Relaxed structures: I-42d AgAlS2(101) on F-43m AlSb(110)

3 cells of AgAlS2(101) on 4 of AlSb(110), with [1-3-1] along [1-1-1]; the film is strained by +4.9% and +1.8% in the plane and −3.4% along its normal. The learned potential PET-MAD placed the film on the substrate, for up to three pairs of terminations. DFT then relaxed up to 6 Å on each side of the interface, with the rest of the substrate held and the rest of the film rigid, and the same atoms of each slab alone.

The interface (24 Ag, 68 Al, 48 S and 44 Sb atoms), relaxed in r2SCAN+rVV10:
184
Lattice="8.7189 6.1652 0 -8.7189 6.1652 0 0 0 56" pbc="T T F"
Sb -2.184 1.735 7.071
Sb 2.175 1.735 7.071
Sb -2.184 7.9 7.071
Sb 2.175 7.9 7.071
Al -0.007 0.486 7.881
Al -4.366 6.652 7.881
Al -0.007 6.652 7.881
Al 4.353 6.652 7.881
Al -2.177 3.056 9.399
Al 2.182 3.056 9.399
Al -2.177 9.221 9.399
Al 2.182 9.221 9.399
Sb -4.357 4.606 9.537
Sb 0.002 4.606 9.537
Sb 4.361 4.606 9.537
Sb 0.002 10.772 9.537
Al -0.001 0.021 11.697
Sb -2.178 1.57 11.652
Sb 2.181 1.571 11.652
Al -4.36 6.186 11.697
Al -0.001 6.186 11.697
Al 4.359 6.186 11.697
Sb -2.178 7.736 11.652
Sb 2.181 7.736 11.652
Al -2.18 3.083 13.854
Al 2.18 3.083 13.854
Sb -4.359 4.624 13.854
Sb 0 4.624 13.854
Sb 4.359 4.624 13.854
Al -2.18 9.248 13.854
Al 2.18 9.248 13.854
Sb 0 10.789 13.854
Al 0 0 16.034
Sb -2.18 1.541 16.034
Sb 2.18 1.541 16.034
Al -4.359 6.165 16.034
Al 0 6.165 16.034
Al 4.359 6.165 16.034
Sb -2.18 7.706 16.034
Sb 2.18 7.707 16.034
Al -2.18 3.083 18.214
Al 2.18 3.083 18.214
Sb -4.359 4.624 18.214
Sb 0 4.624 18.214
Sb 4.359 4.624 18.214
Al -2.18 9.248 18.214
Al 2.18 9.248 18.214
Sb 0 10.789 18.214
Al 0 0 20.393
Sb -2.18 1.541 20.393
Sb 2.18 1.541 20.393
Al -4.359 6.165 20.393
Al 0 6.165 20.393
Al 4.359 6.165 20.393
Sb -2.18 7.706 20.393
Sb 2.18 7.707 20.393
Al -2.18 3.083 22.573
Al 2.18 3.083 22.573
Sb -4.359 4.624 22.573
Sb 0 4.624 22.573
Sb 4.359 4.624 22.573
Al -2.18 9.248 22.573
Al 2.18 9.248 22.573
Sb 0 10.789 22.573
Al 0.014 0.03 24.729
Sb -6.52 7.708 24.746
Sb -2.168 7.699 24.733
Sb 2.148 7.682 24.706
Sb 6.524 7.671 24.715
Al -0.015 6.103 24.797
Al -4.342 6.151 24.775
Al 4.329 6.162 24.751
Al 2.169 9.316 26.79
Al -2.13 9.394 26.779
Sb -4.309 4.574 26.945
Sb 0.039 10.885 26.93
Al -2.257 2.922 26.952
Al 2.242 3.002 26.978
Sb -0.043 4.442 26.983
Sb 4.321 4.637 26.95
Al -0.171 6.529 28.579
Sb 2.058 7.798 28.917
Sb -2.269 8.022 29.009
Al -4.141 6.135 29.101
Al 4.066 6.155 29.145
Sb 6.419 7.521 29.123
Sb -6.4 7.565 29.103
Al -0.006 0.04 29.174
Ag -4.489 8.932 30.727
Ag -1.61 3.311 30.832
Ag 1.584 9.543 30.807
S -3.026 5.38 30.992
S 3.603 5.217 31.194
Ag -0.705 7.551 31.257
S 0.323 11.562 31.288
Ag 5.058 7.484 31.625
Ag -6.747 7.502 31.848
S 0.399 3.292 32.438
S -2.418 9.271 32.558
S 3.431 9.269 32.588
Al 1.994 4.93 32.788
Al -3.973 4.909 32.953
Al -1.062 11.031 32.987
S 0.76 6.82 33.259
S -5.09 6.798 33.592
S 6.594 6.806 33.557
Al -0.995 2.562 34.106
Al 1.889 8.645 34.101
Al -3.92 8.693 34.13
S 3.298 4.22 34.525
S -2.446 4.279 34.535
S 0.436 10.339 34.567
Ag 4.73 6.215 35.231
Ag -0.959 6.294 35.153
Ag -6.935 6.199 35.271
S 0.198 1.934 35.926
S -2.708 8.099 35.926
S 3.105 8.099 35.926
Ag -4.023 3.847 36.589
Ag 1.789 3.847 36.589
Ag -1.117 10.012 36.589
S -5.373 5.916 37.32
S 0.44 5.916 37.32
S 6.252 5.916 37.32
Al -1.046 1.487 37.758
Al -3.952 7.652 37.758
Al 1.86 7.652 37.758
S -2.174 3.391 38.336
S 3.638 3.391 38.336
S 0.732 9.556 38.336
Al -6.857 5.293 38.918
Al -1.045 5.293 38.918
Al 4.768 5.293 38.918
S 0.438 0.861 39.354
S -2.469 7.026 39.354
S 3.344 7.026 39.354
Ag -4.019 2.927 40.082
Ag 1.794 2.927 40.082
Ag -1.113 9.092 40.082
S -5.614 4.84 40.748
S 0.198 4.84 40.748
S 6.011 4.84 40.748
Ag -4.023 6.753 41.411
Ag 1.79 6.753 41.411
Ag 7.602 6.753 41.411
S -2.467 2.657 42.141
S 3.346 2.657 42.141
S 0.44 8.823 42.141
Al -1.046 4.393 42.58
Al 4.766 4.393 42.58
Al 1.86 10.559 42.58
S -7.987 6.297 43.157
S -2.174 6.297 43.157
S 3.638 6.297 43.157
Al 1.862 2.034 43.74
Al -1.044 8.199 43.74
Al 4.768 8.199 43.74
S 0.438 3.767 44.176
S -2.469 9.932 44.176
S 3.344 9.932 44.176
Ag -4.005 5.793 44.954
Ag 1.808 5.793 44.954
Ag 7.62 5.793 44.954
S -5.632 7.681 45.561
S 0.181 7.681 45.561
S 5.993 7.681 45.561
Ag -0.977 3.26 46.302
Ag -3.884 9.425 46.302
Ag 1.929 9.425 46.302
S -2.379 5.348 46.91
S 3.433 5.348 46.91
S 0.527 11.513 46.91
Al -6.819 7.174 47.441
Al -1.006 7.174 47.441
Al 4.806 7.174 47.441
Al -4.304 4.868 47.912
Al 1.508 4.868 47.912
Al -1.398 11.033 47.912
S 0.725 2.812 48.154
S -2.181 8.977 48.154
S 3.632 8.977 48.154
S -5.361 6.453 48.947
S 0.451 6.453 48.947
S 6.264 6.453 48.947

The strained slab of I-42d AgAlS2(101) alone (24 Ag, 24 Al and 48 S atoms), relaxed in r2SCAN+rVV10:
96
Lattice="8.7189 6.1652 0 -8.7189 6.1652 0 0 0 32" pbc="T T F"
S -2.989 5.474 6.974
S 2.824 5.474 6.974
S -0.082 11.639 6.974
Ag -1.128 4.101 7.383
Ag 4.684 4.101 7.382
Ag 1.778 10.266 7.382
Ag -7.145 6.859 8.242
Ag -1.332 6.859 8.242
Ag 4.48 6.859 8.242
S 0.578 3.064 8.65
S -2.329 9.229 8.649
S 3.484 9.229 8.65
Al -3.843 4.906 8.93
Al 1.97 4.905 8.93
Al -0.937 11.071 8.93
S -5.04 6.775 9.582
S 0.772 6.775 9.582
S 6.585 6.776 9.582
Al -1.013 2.503 10.199
Al -3.919 8.668 10.199
Al 1.893 8.668 10.2
S -2.465 4.206 10.636
S 3.347 4.206 10.635
S 0.441 10.372 10.635
Ag -6.87 6.24 11.315
Ag -1.058 6.24 11.315
Ag 4.755 6.24 11.315
S 0.2 1.931 12.018
S -2.707 8.096 12.018
S 3.106 8.096 12.018
Ag -4.022 3.844 12.682
Ag 1.791 3.844 12.682
Ag -1.116 10.009 12.682
S -5.372 5.913 13.412
S 0.441 5.913 13.412
S 6.253 5.913 13.412
Al -1.045 1.484 13.851
Al -3.951 7.649 13.851
Al 1.861 7.649 13.851
S -2.173 3.388 14.428
S 3.639 3.388 14.428
S 0.733 9.553 14.428
Al -6.856 5.29 15.01
Al -1.043 5.29 15.01
Al 4.769 5.29 15.01
S 0.439 0.858 15.447
S -2.467 7.023 15.447
S 3.345 7.023 15.447
Ag -4.018 2.924 16.175
Ag 1.795 2.924 16.175
Ag -1.111 9.089 16.175
S -5.613 4.837 16.84
S 0.199 4.837 16.84
S 6.012 4.837 16.84
Ag -4.022 6.75 17.503
Ag 1.791 6.75 17.503
Ag 7.603 6.75 17.503
S -2.465 2.654 18.234
S 3.347 2.654 18.234
S 0.441 8.819 18.234
Al -1.045 4.39 18.672
Al 4.768 4.39 18.672
Al 1.861 10.556 18.672
S -7.986 6.294 19.25
S -2.173 6.294 19.25
S 3.639 6.294 19.25
Al 1.863 2.031 19.832
Al -1.043 8.196 19.832
Al 4.769 8.196 19.832
S 0.439 3.764 20.268
S -2.467 9.929 20.268
S 3.345 9.929 20.268
Ag -4.004 5.79 21.046
Ag 1.809 5.79 21.046
Ag 7.621 5.79 21.046
S -5.631 7.678 21.653
S 0.182 7.678 21.653
S 5.995 7.678 21.653
Ag -0.976 3.257 22.395
Ag -3.882 9.422 22.395
Ag 1.93 9.422 22.395
S -2.378 5.345 23.002
S 3.435 5.345 23.002
S 0.528 11.51 23.002
Al -6.817 7.171 23.534
Al -1.005 7.171 23.534
Al 4.808 7.171 23.534
Al -4.303 4.865 24.004
Al 1.51 4.865 24.004
Al -1.397 11.03 24.004
S 0.727 2.808 24.247
S -2.18 8.974 24.247
S 3.633 8.974 24.247
S -5.36 6.45 25.039
S 0.453 6.45 25.039
S 6.265 6.45 25.039

The interface (24 Ag, 68 Al, 48 S and 44 Sb atoms), relaxed in r2SCAN+rVV10:
184
Lattice="8.7189 6.1652 0 -8.7189 6.1652 0 0 0 56" pbc="T T F"
Sb -2.184 1.735 7.061
Sb 2.175 1.735 7.061
Sb -2.184 7.9 7.061
Sb 2.175 7.9 7.061
Al -0.007 0.486 7.871
Al -4.366 6.652 7.871
Al -0.007 6.652 7.871
Al 4.353 6.652 7.871
Al -2.177 3.056 9.389
Al 2.182 3.056 9.389
Al -2.177 9.221 9.389
Al 2.182 9.221 9.389
Sb -4.357 4.606 9.527
Sb 0.002 4.606 9.527
Sb 4.361 4.606 9.527
Sb 0.002 10.772 9.527
Sb -2.178 1.57 11.641
Sb 2.181 1.571 11.641
Sb -2.178 7.736 11.641
Sb 2.181 7.736 11.641
Al -0.001 0.021 11.687
Al -4.36 6.186 11.687
Al -0.001 6.186 11.687
Al 4.359 6.186 11.687
Al -2.18 3.083 13.844
Al 2.18 3.083 13.844
Sb -4.359 4.624 13.844
Sb 0 4.624 13.844
Sb 4.359 4.624 13.844
Al -2.18 9.248 13.844
Al 2.18 9.248 13.844
Sb 0 10.789 13.844
Al 0 0 16.024
Sb -2.18 1.541 16.024
Sb 2.18 1.541 16.024
Al -4.359 6.165 16.024
Al 0 6.165 16.024
Al 4.359 6.165 16.024
Sb -2.18 7.706 16.024
Sb 2.18 7.707 16.024
Al -2.18 3.083 18.203
Al 2.18 3.083 18.203
Sb -4.359 4.624 18.203
Sb 0 4.624 18.203
Sb 4.359 4.624 18.203
Al -2.18 9.248 18.203
Al 2.18 9.248 18.203
Sb 0 10.789 18.203
Al 0 0 20.383
Sb -2.18 1.541 20.383
Sb 2.18 1.541 20.383
Al -4.359 6.165 20.383
Al 0 6.165 20.383
Al 4.359 6.165 20.383
Sb -2.18 7.706 20.383
Sb 2.18 7.707 20.383
Al -2.18 3.083 22.563
Al 2.18 3.083 22.563
Sb -4.359 4.624 22.563
Sb 0 4.624 22.563
Sb 4.359 4.624 22.563
Al -2.18 9.248 22.563
Al 2.18 9.248 22.563
Sb 0 10.789 22.563
Al -4.346 6.164 24.713
Al -0.005 6.212 24.704
Sb 6.519 7.636 24.675
Sb -6.517 7.687 24.695
Sb -2.203 7.743 24.749
Al 0 12.326 24.747
Sb 2.185 7.705 24.753
Al 4.337 6.095 24.857
Al -2.136 3.146 26.701
Sb -4.387 4.531 26.81
Sb 0.09 4.556 26.779
Al 2.268 3.042 26.863
Al 2.061 9.293 26.895
Sb -0.12 10.809 26.943
Al -2.231 9.129 27.043
Sb 4.36 4.7 27.238
Sb -6.449 7.499 28.907
Sb -2.084 1.786 28.952
Al -4.215 6.01 28.975
Al 0.068 6.016 28.956
Al 8.606 6.14 29.176
Sb -2.133 7.568 29.197
Sb 1.892 7.931 29.184
Al 4.285 6.699 29.261
S 1.145 4.594 30.746
S -4.437 4.528 30.807
S -0.973 10.798 30.803
Al 2.529 2.725 31.128
Al -2.862 2.87 31.224
Al 0.359 8.882 31.292
S 4.7 6.943 31.678
S -7.025 7.081 32.226
S -0.894 7.237 32.235
Al 5.964 5.105 32.251
S 4.376 3.439 32.4
Al -5.778 5.248 32.545
Al -0.011 5.219 32.568
S -1.521 3.487 32.921
S 1.689 9.572 32.991
Ag -3.093 7.704 33.533
Ag 2.875 7.357 33.552
Ag -0.265 1.433 33.775
S 7.02 5.545 34.208
S 1.359 5.448 34.34
S -4.442 5.677 34.305
Ag 3.163 3.543 34.739
Ag -0.023 9.87 34.929
Ag -3.001 3.724 35.077
S -1.4 7.827 35.638
S 4.404 7.799 35.615
S 1.544 1.694 35.665
Al -5.754 6.126 36.091
Al 0.059 6.126 36.091
Al 5.871 6.126 36.091
S -1.07 4.222 36.669
S 4.743 4.222 36.669
S 1.837 10.387 36.669
Al 0.06 2.32 37.251
Al -2.846 8.485 37.251
Al 2.967 8.485 37.251
S -4.27 6.752 37.687
S 1.543 6.752 37.687
S 7.355 6.752 37.687
Ag -2.914 4.686 38.415
Ag 2.899 4.686 38.415
Ag -0.008 10.851 38.415
S 1.303 2.772 39.081
S -1.603 8.938 39.081
S 4.21 8.938 39.081
Ag -5.824 7.025 39.744
Ag -0.012 7.025 39.744
Ag 5.801 7.025 39.744
S -1.362 4.955 40.475
S 4.451 4.955 40.475
S 1.545 11.121 40.475
Al 0.059 3.22 40.913
Al -2.847 9.385 40.913
Al 2.965 9.385 40.913
S -1.069 1.316 41.49
S -3.976 7.481 41.49
S 1.837 7.481 41.49
Al -2.846 5.579 42.073
Al 2.967 5.579 42.073
Al 0.06 11.744 42.073
S -4.27 3.846 42.509
S 1.543 3.846 42.509
S -1.364 10.011 42.509
Ag -5.82 7.945 43.237
Ag -0.008 7.945 43.237
Ag 5.805 7.945 43.237
S -7.416 6.031 43.903
S -1.603 6.031 43.903
S 4.209 6.031 43.903
Ag -5.775 4.177 44.592
Ag 0.037 4.177 44.592
Ag 5.85 4.177 44.592
S -1.356 2.148 45.282
S -4.262 8.313 45.282
S 1.55 8.313 45.282
Al 0.085 0.434 45.72
Al -2.822 6.599 45.72
Al 2.991 6.599 45.72
S -3.946 4.707 46.333
S 1.866 4.707 46.333
S -1.04 10.873 46.333
Al -2.737 2.847 46.991
Al 3.076 2.847 46.991
Al 0.17 9.012 46.991
S -7.031 7.163 47.261
S -1.218 7.163 47.261
S 4.594 7.163 47.261
Ag -6.073 4.78 47.67
Ag -0.26 4.78 47.67
Ag 5.552 4.78 47.67
Ag -0.058 1.998 48.496
Ag -2.964 8.163 48.496
Ag 2.848 8.163 48.496
S -1.886 3.389 48.958
S 3.927 3.389 48.958
S 1.021 9.554 48.958

The strained slab of I-42d AgAlS2(101) alone (24 Ag, 24 Al and 48 S atoms), relaxed in r2SCAN+rVV10:
96
Lattice="8.7189 6.1652 0 -8.7189 6.1652 0 0 0 32" pbc="T T F"
S -4.28 4.375 6.957
S 1.532 4.374 6.957
S -1.374 10.54 6.957
S -6.897 6.9 7.754
S -1.084 6.9 7.753
S 4.729 6.9 7.753
Al -3.201 2.792 7.967
Al 2.611 2.792 7.967
Al -0.295 8.957 7.967
Al -5.726 5.094 8.476
Al 0.087 5.094 8.476
Al 5.899 5.094 8.476
S -1.296 3.276 8.998
S 4.516 3.276 8.997
S 1.61 9.441 8.998
Ag 0.093 1.165 9.572
Ag -2.813 7.33 9.572
Ag 3 7.33 9.572
S -4.542 5.602 10.352
S 1.271 5.601 10.352
S 7.083 5.601 10.352
Ag -2.902 3.719 10.972
Ag 2.911 3.719 10.971
Ag 0.005 9.884 10.971
S 1.514 1.679 11.714
S -1.393 7.844 11.714
S 4.42 7.844 11.714
Al -5.763 6.144 12.17
Al 0.05 6.144 12.17
Al 5.862 6.144 12.17
S -1.079 4.241 12.747
S 4.734 4.241 12.747
S 1.828 10.406 12.747
Al 0.051 2.338 13.329
Al -2.855 8.503 13.329
Al 2.957 8.503 13.329
S -4.279 6.77 13.765
S 1.533 6.77 13.765
S 7.346 6.77 13.765
Ag -2.923 4.704 14.494
Ag 2.889 4.704 14.494
Ag -0.017 10.869 14.494
S 1.294 2.791 15.159
S -1.612 8.956 15.159
S 4.2 8.956 15.159
Ag -5.834 7.043 15.822
Ag -0.021 7.043 15.822
Ag 5.792 7.043 15.822
S -1.371 4.974 16.553
S 4.442 4.974 16.553
S 1.535 11.139 16.553
Al 0.05 3.238 16.991
Al -2.857 9.403 16.991
Al 2.956 9.403 16.991
S -1.079 1.334 17.569
S -3.985 7.499 17.569
S 1.828 7.499 17.569
Al -2.855 5.597 18.151
Al 2.957 5.597 18.151
Al 0.051 11.762 18.151
S -4.279 3.864 18.587
S 1.533 3.864 18.587
S -1.373 10.029 18.587
Ag -5.829 7.963 19.315
Ag -0.017 7.963 19.315
Ag 5.796 7.963 19.315
S -7.425 6.05 19.981
S -1.612 6.05 19.981
S 4.2 6.05 19.981
Ag -5.784 4.196 20.67
Ag 0.028 4.196 20.67
Ag 5.841 4.196 20.67
S -1.365 2.166 21.36
S -4.271 8.331 21.36
S 1.541 8.331 21.36
Al 0.075 0.452 21.799
Al -2.831 6.618 21.799
Al 2.982 6.618 21.799
S -3.956 4.726 22.412
S 1.857 4.726 22.412
S -1.049 10.891 22.412
Al -2.746 2.865 23.069
Al 3.067 2.865 23.069
Al 0.16 9.03 23.069
S -7.04 7.181 23.339
S -1.228 7.181 23.339
S 4.585 7.181 23.339
Ag -6.082 4.798 23.748
Ag -0.27 4.798 23.748
Ag 5.543 4.798 23.748
Ag -0.067 2.016 24.574
Ag -2.973 8.181 24.574
Ag 2.839 8.181 24.574
S -1.895 3.407 25.036
S 3.918 3.408 25.036
S 1.012 9.573 25.036
